Relaxed structures from a DFT study of an N vacancy near the interface of Si3N4 on Si(111)

They can include metastable forms and reference structures, such as a clean host or a free molecule. Learned potentials proposed many of the starting structures, and made any amorphous part.

A periodic cell (H25N82Si172, charge +1), relaxed in HSE06:
279
Lattice="11.5491 0 0 0 13.3358 0 -0.9832 0.6514 26.3475" pbc="T T T"
Si 11.184 6.768 0.12
Si 1.62 3.376 0.484
Si 7.346 6.532 0.507
Si 3.606 6.934 0.549
Si 1.795 10.202 0.639
Si 11.215 0.287 0.742
Si 5.247 3.602 0.717
Si 5.677 10.212 0.699
Si 3.485 0.173 0.765
Si 9.318 10.227 0.898
Si 9.308 3.265 1.067
Si 1.599 5.694 1.078
Si 7.48 0.165 1.154
Si 11.319 9.001 1.195
Si 9.361 5.675 1.358
Si 7.457 8.869 1.389
Si 3.678 9.103 1.452
Si 1.569 12.396 1.519
Si 3.475 2.365 1.582
Si 5.387 5.753 1.572
Si 5.453 12.398 1.556
Si 7.207 2.449 1.664
Si 11.354 2.405 1.734
Si 9.424 12.404 1.808
Si 1.654 5.689 3.602
Si 11.324 8.996 3.667
Si 9.385 5.67 3.806
Si 3.628 9.043 3.81
Si 7.44 8.967 3.786
Si 3.549 2.373 3.924
Si 5.493 5.734 3.913
Si 1.63 12.38 3.881
Si 5.477 12.389 3.894
Si 7.363 2.387 3.985
Si 11.308 2.356 4.038
Si 9.423 12.37 4.086
Si 1.682 7.889 4.511
Si 3.539 4.61 4.619
Si 11.325 4.615 4.62
Si 9.402 7.911 4.553
Si 7.417 11.231 4.604
Si 3.567 11.253 4.622
Si 5.463 1.26 4.735
Si 7.432 4.619 4.663
Si 5.515 7.946 4.678
Si 11.328 11.183 4.673
Si 1.67 1.236 4.761
Si 9.325 1.284 4.755
Si 1.688 7.895 6.912
Si 9.381 7.909 6.939
Si -0.26 4.602 6.999
Si 3.574 4.592 7.008
Si 7.459 4.614 7.023
Si 5.512 7.947 7.028
Si -0.236 11.249 7.014
Si 3.589 11.262 6.964
Si 7.409 11.263 6.976
Si 1.675 1.258 7.101
Si 5.504 1.271 7.076
Si 9.336 1.268 7.101
Si -0.238 6.814 7.747
Si 1.686 10.126 7.712
Si 9.351 10.148 7.687
Si 1.646 3.501 7.845
Si 5.534 3.509 7.832
Si 3.597 6.799 7.792
Si 7.439 6.831 7.775
Si 5.495 10.174 7.804
Si -0.267 13.492 7.84
Si 3.603 13.455 7.814
Si 9.36 3.489 7.855
Si 7.404 13.474 7.872
Si 1.687 10.166 10.036
Si 9.351 10.16 10.017
Si -0.235 6.806 10.1
Si 7.42 6.82 10.128
Si 3.628 13.455 10.144
Si 1.643 3.511 10.223
Si 5.575 3.507 10.228
Si 9.348 3.47 10.237
Si 3.624 6.775 10.162
Si 5.495 10.18 10.166
Si -0.257 13.537 10.211
Si 7.4 13.473 10.265
Si -0.255 9.064 10.71
Si 3.615 2.358 10.826
Si 3.556 9.013 10.83
Si 7.447 9.054 10.83
Si 9.353 5.729 10.871
Si 9.372 12.35 10.876
Si 1.69 12.382 10.877
Si 1.681 5.746 11.006
Si -0.279 2.431 11.115
Si 5.551 5.716 11.095
Si 5.471 12.354 11.117
Si 7.447 2.343 11.162
Si -0.279 9.076 12.999
Si 3.621 2.362 13.128
Si 3.474 9.041 13.143
Si 7.402 9.08 13.148
Si 9.352 5.801 13.194
Si 9.383 12.338 13.202
Si 1.672 12.451 13.213
Si 1.776 5.802 13.395
Si 5.6 5.735 13.542
Si 7.478 2.308 13.647
Si -0.288 2.568 13.552
Si 5.4 12.321 13.552
Si 9.365 8.043 13.876
Si -0.198 11.25 13.886
Si 1.682 1.37 14.024
Si 5.437 8.091 13.984
Si 7.449 11.247 14.012
Si 3.649 4.488 14.091
Si 1.527 8.059 14.069
Si -0.253 5.033 14.198
Si 3.389 11.118 14.165
Si 9.543 1.062 14.289
Si 5.332 1.221 14.339
Si 7.633 4.658 14.355
H 7.632 11.047 15.482
N 9.674 8.219 15.596
N 5.394 8.699 15.605
N 0.148 11.216 15.624
N 1.981 1.458 15.729
N 3.548 3.897 15.699
H 7.14 2.189 15.832
N -0.546 5.873 15.808
N 1.036 8.428 15.79
N 3.006 10.447 15.805
N 9.856 13.59 15.854
H 9.371 9.116 15.961
N 4.803 1.251 16.067
N 8.08 4.825 16.055
H 6.153 8.362 16.19
Si 3.363 2.255 16.306
Si -0.425 7.615 16.306
Si 1.333 10.101 16.312
H 1.553 0.795 16.376
Si 9.713 5.023 16.633
Si 4.317 9.573 16.612
H -0.316 3.182 16.671
Si -0.577 12.4 16.65
N 7.17 2.28 16.845
N 10.268 3.408 16.87
Si 8.786 13.391 17.206
Si 7.102 3.972 17.304
Si 4.024 4.406 17.296
N 7.064 13.036 17.275
Si 5.958 1.171 17.378
N 5.624 4.638 17.546
H 3.238 7.636 17.506
H 8.178 7.874 17.542
H 3.533 12.415 17.545
H 1.971 5.397 17.692
N 5.244 10.573 17.658
N 9.682 11.934 17.672
N 0.666 13.054 17.712
N 3.689 8.503 17.782
N 3.268 2.878 17.892
N 10.848 8.167 18.046
N 1.009 10.396 18.016
Si 6.633 11.516 18.024
N 2.904 5.516 18.065
H 0.311 0.54 18.193
N 9.598 5.825 18.155
Si 9.639 2.761 18.314
N 9.417 1.076 18.441
Si 9.284 7.448 18.391
N 7.867 10.37 18.53
N 3.238 12.153 18.479
N 8.175 3.655 18.695
Si 1.575 11.934 18.684
H 10.219 5.437 18.855
N 5.135 1.442 19.013
Si 0.097 9.347 19.037
Si 4.469 11.152 19.149
Si 9.255 11.233 19.137
H 0.164 3.547 19.195
Si 4.448 8.373 19.294
N 6.141 8.117 19.401
H 7.349 1.116 19.536
Si 3.764 2.564 19.455
N -0.631 2.995 19.477
N 5.899 12.064 19.47
Si 7.362 9.262 19.677
Si 3.057 5.572 19.772
Si 8.705 0.698 19.939
H 1.671 1.645 19.93
N 8.492 7.787 19.996
N 10.358 10.174 20.006
N 3.698 7.124 20.137
Si 5.579 13.579 20.146
Si 7.795 4.205 20.237
N 4.145 9.817 20.246
N 4.054 4.162 20.296
N 6.598 5.428 20.329
N 8.605 12.353 20.305
N 1.189 9.004 20.361
N 1.535 11.969 20.418
N 2.434 2 20.497
Si 6.857 7.022 20.49
N 1.519 6.114 20.616
Si 2.214 7.696 20.844
H 9.107 7.898 20.805
Si 10.346 3.222 21.046
N 9.246 4.585 21.08
N 9.163 1.857 21.16
Si 5.495 4.42 21.24
N 7.245 9.94 21.218
N 4.374 12.956 21.242
N 6.76 3.248 21.265
Si 1.39 10.496 21.346
N 6.571 0.641 21.537
Si 2.778 12.511 21.598
Si 7.75 11.572 21.694
Si 10.237 10.157 21.78
N 0.296 3.953 21.87
Si 7.594 1.949 21.96
Si 0.678 5.6 22.018
Si 3.812 9.664 22.008
Si 2.067 1.953 22.208
N 6.613 7.351 22.183
N 2.768 10.937 22.319
N 2.788 8.279 22.364
N 0.172 10.521 22.492
Si 5.49 13.127 22.542
Si 6.66 8.988 22.554
N 9.133 11.21 22.588
Si 9.426 5.038 22.699
N -0.825 6.198 22.757
N 9.66 8.747 22.806
N 2.424 13.671 22.751
N 5.201 4.986 22.897
N 5.123 9.551 23.048
N 6.542 11.896 22.991
H 2.656 5.552 23.141
N 0.586 1.891 23.188
N 3.32 2.685 23.255
N 1.739 5.941 23.35
Si 6.451 6.129 23.422
Si 0.062 3.477 23.53
N 9.915 3.567 23.502
N 8.076 5.528 23.558
N 7.784 1.82 23.654
Si 10.576 7.599 23.738
Si 2.057 7.606 23.777
Si 8.942 9.995 23.802
Si 3.297 1.061 24.015
Si 4.383 3.836 24.014
N 4.95 13.87 23.989
N 0.533 8.333 24.103
N 7.329 9.561 24.091
Si 0.25 10.063 24.149
Si 5.966 10.664 24.062
Si 6.332 1.474 24.555
Si 9.097 2.514 24.593
Si 0.595 1.658 24.895
N 5.546 2.915 24.888
N 10.228 10.295 24.886
H 3.952 8.101 25.005
H 2.09 11.269 24.997
N 0.633 3.435 25.179
N 6.567 6.403 25.221
N 3.04 7.692 25.178
H 4.918 12.241 25.187
H 6.185 3.553 25.346
Si 8.009 5.393 25.262
H 3.47 5.61 25.315
N 1.177 10.931 25.263
H 10.193 11.235 25.261
N 2.167 0.957 25.376
N 10.356 1.392 25.354
N 3.875 4.686 25.404
N 5.063 11.247 25.366
H 7.609 13.262 25.618
N 8.394 3.771 25.657
H 8.13 11.287 25.816
N 7.051 0.733 25.868

A periodic cell (H25N82Si172, net moment 1 μB), relaxed in HSE06:
279
Lattice="11.5491 0 0 0 13.3358 0 -0.9832 0.6514 26.3475" pbc="T T T"
Si 11.177 6.777 0.153
Si 1.612 3.377 0.487
Si 7.383 6.505 0.466
Si 3.623 6.92 0.553
Si 1.809 10.206 0.649
Si 11.23 0.273 0.74
Si 5.271 3.595 0.715
Si 5.693 10.2 0.708
Si 3.491 0.182 0.766
Si 9.338 10.217 0.912
Si 9.333 3.267 1.042
Si 1.606 5.705 1.073
Si 7.478 0.16 1.155
Si 11.351 9.003 1.217
Si 9.4 5.644 1.336
Si 7.477 8.848 1.384
Si 3.69 9.092 1.449
Si 1.586 12.394 1.514
Si 3.483 2.376 1.573
Si 5.424 5.752 1.555
Si 5.455 12.39 1.556
Si 7.233 2.445 1.65
Si 11.353 2.376 1.723
Si 9.428 12.4 1.801
Si 1.65 5.696 3.598
Si 11.329 9.011 3.682
Si 9.372 5.712 3.772
Si 3.634 9.049 3.808
Si 7.449 8.975 3.783
Si 3.55 2.383 3.917
Si 5.503 5.738 3.9
Si 1.632 12.394 3.878
Si 5.478 12.4 3.895
Si 7.368 2.405 3.972
Si 11.304 2.375 4.029
Si 9.424 12.382 4.081
Si 1.686 7.896 4.511
Si 3.542 4.623 4.609
Si 11.303 4.638 4.606
Si 9.407 7.925 4.57
Si 7.418 11.24 4.599
Si 3.568 11.262 4.619
Si 5.468 1.276 4.727
Si 9.326 1.297 4.747
Si 7.446 4.637 4.661
Si 5.522 7.951 4.67
Si 11.33 11.198 4.676
Si 1.666 1.253 4.755
Si 1.69 7.901 6.912
Si 9.383 7.928 6.946
Si -0.26 4.611 6.984
Si 3.576 4.6 7
Si 7.456 4.622 7.017
Si 5.515 7.953 7.022
Si -0.235 11.263 7.016
Si 3.589 11.27 6.961
Si 7.411 11.273 6.972
Si 1.675 1.269 7.096
Si 5.504 1.282 7.069
Si 9.336 1.279 7.094
Si -0.239 6.821 7.745
Si 1.686 10.133 7.711
Si 9.351 10.161 7.695
Si 1.645 3.513 7.838
Si 5.534 3.519 7.831
Si 9.36 3.5 7.849
Si 3.6 6.806 7.79
Si 7.441 6.838 7.774
Si 5.496 10.181 7.8
Si -0.267 13.505 7.839
Si 3.603 13.465 7.809
Si 7.404 13.484 7.867
Si 1.686 10.172 10.035
Si 9.35 10.171 10.021
Si -0.235 6.811 10.098
Si 7.419 6.826 10.126
Si 3.626 13.462 10.139
Si 1.642 3.518 10.217
Si 5.572 3.512 10.226
Si 9.347 3.476 10.231
Si 3.624 6.779 10.16
Si 5.494 10.185 10.162
Si -0.258 13.546 10.209
Si 7.399 13.48 10.261
Si -0.256 9.069 10.71
Si 3.613 2.364 10.826
Si 3.555 9.018 10.829
Si 7.446 9.06 10.83
Si 9.353 5.734 10.871
Si 1.688 12.387 10.875
Si 9.371 12.359 10.879
Si 1.68 5.751 11.006
Si -0.281 2.438 11.115
Si 5.551 5.721 11.096
Si 5.47 12.359 11.113
Si 7.446 2.349 11.16
Si -0.281 9.078 12.999
Si 3.616 2.364 13.127
Si 3.471 9.042 13.142
Si 7.399 9.082 13.148
Si 9.349 5.802 13.194
Si 9.38 12.342 13.203
Si 1.668 12.451 13.211
Si 1.771 5.803 13.396
Si 5.598 5.735 13.544
Si 5.397 12.323 13.549
Si 7.475 2.309 13.646
Si -0.293 2.57 13.553
Si 9.363 8.045 13.877
Si -0.201 11.251 13.887
Si 1.678 1.37 14.023
Si 5.434 8.091 13.985
Si 7.445 11.249 14.011
Si 3.645 4.489 14.092
Si 1.523 8.06 14.071
Si -0.258 5.034 14.203
Si 3.385 11.118 14.165
Si 9.54 1.063 14.295
Si 5.327 1.222 14.337
Si 7.632 4.657 14.357
H 7.628 11.049 15.482
N 9.672 8.22 15.596
N 5.389 8.697 15.606
N 0.144 11.217 15.625
N 1.977 1.454 15.727
N 3.54 3.894 15.698
H 7.133 2.181 15.831
N -0.551 5.871 15.815
N 1.03 8.428 15.791
N 3.001 10.446 15.805
N 9.851 13.588 15.857
H 9.366 9.114 15.965
N 4.798 1.249 16.064
N 8.083 4.815 16.056
H 6.144 8.357 16.193
Si 3.357 2.252 16.305
Si -0.43 7.615 16.31
Si 1.328 10.101 16.314
H 1.546 0.792 16.375
Si 9.713 5.017 16.644
Si 4.312 9.572 16.613
H -0.31 3.182 16.689
Si -0.583 12.397 16.655
N 7.166 2.272 16.843
N 10.273 3.405 16.886
Si 8.78 13.387 17.209
Si 7.101 3.962 17.304
Si 4.018 4.401 17.297
N 7.058 13.029 17.272
Si 5.952 1.166 17.378
N 5.622 4.629 17.534
H 3.231 7.634 17.506
H 8.182 7.876 17.543
H 3.525 12.408 17.544
H 1.967 5.394 17.687
N 5.238 10.571 17.657
N 9.676 11.929 17.675
N 0.66 13.053 17.716
N 3.682 8.502 17.781
N 3.26 2.874 17.888
N 10.844 8.164 18.047
N 1.001 10.394 18.017
Si 6.628 11.511 18.025
N 2.899 5.513 18.063
H 0.303 0.536 18.2
N 9.589 5.823 18.162
Si 9.64 2.752 18.328
N 9.41 1.068 18.445
Si 9.28 7.445 18.399
N 7.862 10.366 18.532
N 3.232 12.147 18.478
N 8.173 3.648 18.694
Si 1.568 11.931 18.688
H 10.155 5.41 18.893
N 5.125 1.437 19.008
Si 0.092 9.344 19.041
Si 9.25 11.227 19.143
H 0.151 3.548 19.217
Si 4.464 11.151 19.152
Si 4.443 8.371 19.295
N 6.136 8.113 19.393
H 7.338 1.101 19.527
Si 3.753 2.56 19.454
N -0.631 2.973 19.493
N 5.892 12.063 19.466
Si 7.355 9.257 19.68
Si 3.048 5.568 19.772
Si 8.692 0.691 19.943
H 1.653 1.659 19.927
N 8.485 7.782 19.999
N 10.353 10.166 20.01
N 3.691 7.12 20.132
Si 5.571 13.577 20.145
Si 7.794 4.202 20.238
N 4.141 9.815 20.245
N 4.049 4.157 20.284
N 6.592 5.422 20.319
N 8.598 12.347 20.309
N 1.188 9 20.36
N 1.527 11.964 20.418
N 2.424 1.995 20.494
Si 6.843 7.018 20.492
N 1.513 6.111 20.619
Si 2.211 7.691 20.848
H 9.096 7.892 20.812
Si 10.341 3.212 21.066
N 9.256 4.586 21.058
N 9.149 1.85 21.157
Si 5.488 4.415 21.237
N 7.237 9.934 21.219
N 4.366 12.947 21.237
N 6.758 3.246 21.263
Si 1.385 10.491 21.35
N 6.556 0.644 21.533
Si 2.77 12.51 21.598
Si 7.75 11.56 21.702
Si 10.235 10.137 21.79
N 0.303 3.95 21.872
Si 7.584 1.946 21.965
Si 0.672 5.6 22.029
Si 3.809 9.663 22.011
Si 2.055 1.955 22.209
N 6.584 7.351 22.173
N 2.764 10.936 22.317
N 2.789 8.277 22.363
N 0.171 10.513 22.497
Si 5.483 13.124 22.54
Si 6.65 8.982 22.558
N 9.132 11.196 22.591
Si 9.409 5.038 22.685
N 2.414 13.669 22.747
N -0.83 6.189 22.777
N 9.663 8.734 22.815
N 5.168 4.982 22.88
N 5.119 9.56 23.049
N 6.541 11.898 22.989
H 2.663 5.559 23.125
N 0.577 1.887 23.188
N 3.311 2.68 23.25
N 1.746 5.943 23.346
Si 6.428 6.116 23.417
Si 0.05 3.473 23.53
N 9.901 3.547 23.467
N 8.027 5.484 23.49
N 7.78 1.796 23.652
Si 2.06 7.605 23.782
Si 10.57 7.587 23.781
Si 8.942 9.982 23.808
Si 3.287 1.058 24.013
Si 4.376 3.832 24.008
N 4.939 13.865 23.985
N 0.539 8.328 24.106
N 7.325 9.559 24.09
Si 5.967 10.665 24.065
Si 0.252 10.054 24.158
Si 6.326 1.467 24.554
Si 9.081 2.52 24.597
Si 0.584 1.656 24.897
N 5.556 2.919 24.867
N 10.23 10.285 24.889
H 3.983 8.032 25.003
H 2.091 11.267 24.998
N 0.619 3.437 25.176
Si 8.078 5.444 25.222
N 6.553 6.412 25.174
N 3.046 7.69 25.179
H 4.926 12.241 25.201
H 6.225 3.559 25.284
H 3.431 5.578 25.322
N 1.177 10.93 25.267
H 10.193 11.218 25.281
N 2.163 0.96 25.375
N 10.354 1.384 25.351
N 3.868 4.668 25.404
N 5.07 11.245 25.373
N 8.376 3.76 25.64
H 7.599 13.248 25.616
H 8.147 11.274 25.828
N 7.026 0.708 25.865

A periodic cell (H25N82Si172, charge -1), relaxed in HSE06:
279
Lattice="11.5491 0 0 0 13.3358 0 -0.9832 0.6514 26.3475" pbc="T T T"
Si 11.189 6.811 0.164
Si 7.404 6.501 0.421
Si 1.603 3.384 0.491
Si 3.639 6.912 0.559
Si 11.243 0.265 0.739
Si 5.29 3.597 0.717
Si 1.829 10.222 0.662
Si 5.707 10.193 0.717
Si 3.501 0.199 0.769
Si 9.361 10.212 0.93
Si 9.349 3.245 1.016
Si 1.614 5.723 1.073
Si 7.473 0.151 1.159
Si 9.436 5.614 1.22
Si 11.39 9.017 1.251
Si 7.494 8.838 1.382
Si 3.702 9.088 1.45
Si 5.457 5.76 1.542
Si 1.605 12.404 1.514
Si 3.49 2.394 1.569
Si 7.251 2.439 1.638
Si 5.455 12.385 1.561
Si 11.356 2.357 1.718
Si 9.434 12.401 1.798
Si 1.65 5.706 3.596
Si 9.376 5.748 3.707
Si 11.339 9.034 3.701
Si 7.465 8.984 3.782
Si 3.642 9.057 3.81
Si 3.553 2.396 3.914
Si 5.52 5.745 3.891
Si 1.637 12.409 3.879
Si 5.482 12.411 3.898
Si 7.377 2.425 3.962
Si 11.305 2.395 4.023
Si 9.428 12.396 4.079
Si 1.693 7.905 4.514
Si 3.55 4.639 4.601
Si 7.475 4.66 4.649
Si 11.285 4.664 4.59
Si 9.419 7.932 4.578
Si 7.425 11.248 4.596
Si 3.572 11.272 4.62
Si 5.477 1.292 4.72
Si 9.33 1.312 4.741
Si 5.534 7.959 4.665
Si 11.335 11.216 4.685
Si 1.666 1.271 4.753
Si 1.696 7.91 6.913
Si 9.39 7.946 6.947
Si -0.255 4.621 6.968
Si 3.583 4.61 6.994
Si 7.461 4.631 7.004
Si 5.523 7.96 7.018
Si -0.231 11.279 7.022
Si 3.593 11.279 6.961
Si 7.417 11.283 6.97
Si 1.68 1.282 7.094
Si 5.509 1.294 7.064
Si 9.34 1.291 7.089
Si -0.235 6.829 7.743
Si 1.689 10.143 7.712
Si 9.357 10.174 7.702
Si 1.648 3.526 7.834
Si 5.541 3.531 7.829
Si 9.366 3.513 7.844
Si 3.607 6.814 7.789
Si 7.45 6.846 7.771
Si 5.503 10.188 7.797
Si -0.263 13.52 7.842
Si 3.608 13.476 7.806
Si 7.408 13.495 7.864
Si 1.69 10.178 10.035
Si 9.354 10.183 10.026
Si -0.231 6.817 10.095
Si 7.424 6.832 10.124
Si 3.63 13.469 10.136
Si 1.646 3.526 10.215
Si 5.576 3.518 10.224
Si 9.351 3.484 10.227
Si 3.63 6.785 10.161
Si 5.499 10.191 10.16
Si -0.255 13.556 10.212
Si 7.402 13.489 10.259
Si -0.253 9.076 10.711
Si 3.616 2.371 10.826
Si 3.559 9.024 10.83
Si 7.45 9.066 10.831
Si 9.357 5.74 10.874
Si 1.692 12.394 10.875
Si 9.374 12.369 10.883
Si 1.684 5.758 11.007
Si -0.278 2.448 11.117
Si 5.557 5.726 11.098
Si 5.473 12.365 11.112
Si 7.45 2.357 11.16
Si -0.279 9.082 13
Si 3.617 2.367 13.127
Si 3.474 9.044 13.143
Si 7.402 9.084 13.149
Si 9.353 5.804 13.199
Si 9.383 12.348 13.206
Si 1.67 12.453 13.211
Si 1.772 5.806 13.399
Si 5.603 5.736 13.548
Si 5.398 12.326 13.548
Si 7.478 2.312 13.647
Si -0.292 2.573 13.558
Si 9.366 8.047 13.879
Si -0.2 11.254 13.89
Si 1.679 1.371 14.024
Si 5.436 8.092 13.987
Si 7.447 11.252 14.012
Si 3.647 4.491 14.095
Si 1.524 8.062 14.074
Si -0.257 5.037 14.213
Si 3.386 11.119 14.168
Si 9.541 1.065 14.303
Si 5.329 1.225 14.338
Si 7.639 4.657 14.366
H 7.628 11.052 15.482
N 9.675 8.221 15.597
N 5.389 8.698 15.608
N 0.144 11.219 15.629
N 1.979 1.451 15.728
N 3.539 3.895 15.7
H 7.136 2.177 15.835
N -0.549 5.87 15.827
N 1.031 8.428 15.794
N 3 10.447 15.806
N 9.851 13.588 15.865
H 9.367 9.112 15.97
N 4.799 1.251 16.064
N 8.095 4.805 16.063
H 6.144 8.359 16.197
Si 3.358 2.253 16.305
Si -0.429 7.615 16.317
Si 1.327 10.101 16.318
H 1.545 0.793 16.378
Si 4.311 9.571 16.616
H -0.295 3.182 16.719
Si 9.722 5.01 16.663
Si -0.584 12.396 16.662
N 7.17 2.264 16.848
N 10.288 3.403 16.917
Si 8.779 13.388 17.218
Si 7.108 3.955 17.311
Si 4.019 4.399 17.301
N 7.058 13.025 17.271
Si 5.951 1.163 17.382
N 5.625 4.622 17.525
H 3.228 7.633 17.508
H 8.19 7.878 17.545
H 3.522 12.402 17.543
H 1.967 5.389 17.685
N 5.237 10.571 17.656
N 9.675 11.927 17.682
N 0.659 13.053 17.719
N 3.68 8.501 17.781
N 3.256 2.873 17.887
N 10.845 8.164 18.049
N 0.998 10.394 18.019
Si 6.628 11.508 18.027
N 2.898 5.512 18.063
H 0.299 0.531 18.209
N 9.588 5.821 18.175
Si 9.648 2.748 18.357
Si 9.282 7.444 18.409
N 9.409 1.063 18.456
N 7.861 10.362 18.535
N 3.229 12.142 18.477
N 8.175 3.643 18.702
Si 1.566 11.928 18.693
H 10.102 5.391 18.935
N 5.118 1.433 19.005
Si 0.091 9.342 19.047
Si 4.463 11.149 19.155
Si 9.249 11.223 19.151
H 0.138 3.551 19.267
Si 4.442 8.369 19.296
N 6.135 8.11 19.387
H 7.329 1.086 19.517
Si 3.746 2.558 19.454
N -0.633 2.956 19.532
N 5.891 12.063 19.463
Si 7.353 9.253 19.683
Si 3.041 5.566 19.776
H 1.638 1.676 19.924
Si 8.681 0.685 19.95
N 8.483 7.78 20.003
N 10.352 10.16 20.015
N 3.688 7.117 20.13
Si 5.564 13.575 20.144
Si 7.795 4.201 20.249
N 4.142 9.813 20.244
N 4.045 4.154 20.276
N 6.587 5.417 20.312
N 8.593 12.341 20.316
N 1.19 8.999 20.361
N 1.522 11.96 20.419
N 2.418 1.992 20.492
Si 6.836 7.013 20.493
N 1.51 6.112 20.627
H 9.089 7.889 20.82
Si 2.211 7.689 20.854
Si 10.33 3.204 21.111
N 9.261 4.593 21.057
N 9.131 1.843 21.161
Si 5.482 4.412 21.236
N 7.236 9.93 21.221
N 4.361 12.937 21.232
N 6.754 3.245 21.266
Si 1.384 10.487 21.356
N 6.542 0.646 21.527
Si 2.765 12.509 21.599
Si 7.753 11.55 21.711
Si 10.238 10.121 21.803
N 0.317 3.952 21.881
Si 7.572 1.939 21.972
Si 0.669 5.602 22.047
Si 3.811 9.663 22.014
Si 2.047 1.959 22.21
N 6.571 7.35 22.165
N 2.764 10.936 22.316
N 2.795 8.279 22.363
N 0.174 10.507 22.503
Si 5.477 13.12 22.538
Si 6.649 8.975 22.564
N 9.136 11.185 22.595
Si 9.391 5.041 22.692
N 2.408 13.67 22.743
N -0.831 6.179 22.811
N 9.671 8.725 22.83
N 5.143 4.981 22.866
N 5.122 9.566 23.049
N 6.543 11.899 22.988
H 2.677 5.574 23.111
N 0.572 1.885 23.189
N 3.307 2.676 23.246
N 1.76 5.95 23.347
N 9.892 3.515 23.424
Si 6.411 6.109 23.416
Si 0.044 3.471 23.534
N 7.989 5.449 23.463
N 7.778 1.764 23.651
Si 2.069 7.61 23.791
Si 10.569 7.58 23.832
Si 8.948 9.975 23.819
Si 3.281 1.057 24.01
Si 4.374 3.828 24.003
N 4.93 13.861 23.979
N 0.551 8.329 24.114
N 7.327 9.56 24.09
Si 5.97 10.666 24.07
Si 0.259 10.052 24.169
Si 6.322 1.457 24.556
Si 9.072 2.508 24.596
N 5.57 2.922 24.846
Si 0.579 1.653 24.899
N 10.237 10.284 24.894
H 4.026 7.913 25.006
H 2.096 11.271 25.001
N 6.511 6.441 25.129
N 0.605 3.438 25.177
H 6.262 3.558 25.235
Si 8.12 5.485 25.219
N 3.054 7.694 25.185
H 4.937 12.241 25.213
N 10.36 1.367 25.347
H 3.375 5.533 25.329
N 1.182 10.937 25.273
H 10.2 11.21 25.3
N 2.164 0.965 25.376
N 3.861 4.649 25.404
N 5.076 11.245 25.379
N 8.371 3.727 25.622
H 7.577 13.221 25.618
H 8.169 11.267 25.843
N 6.996 0.674 25.864
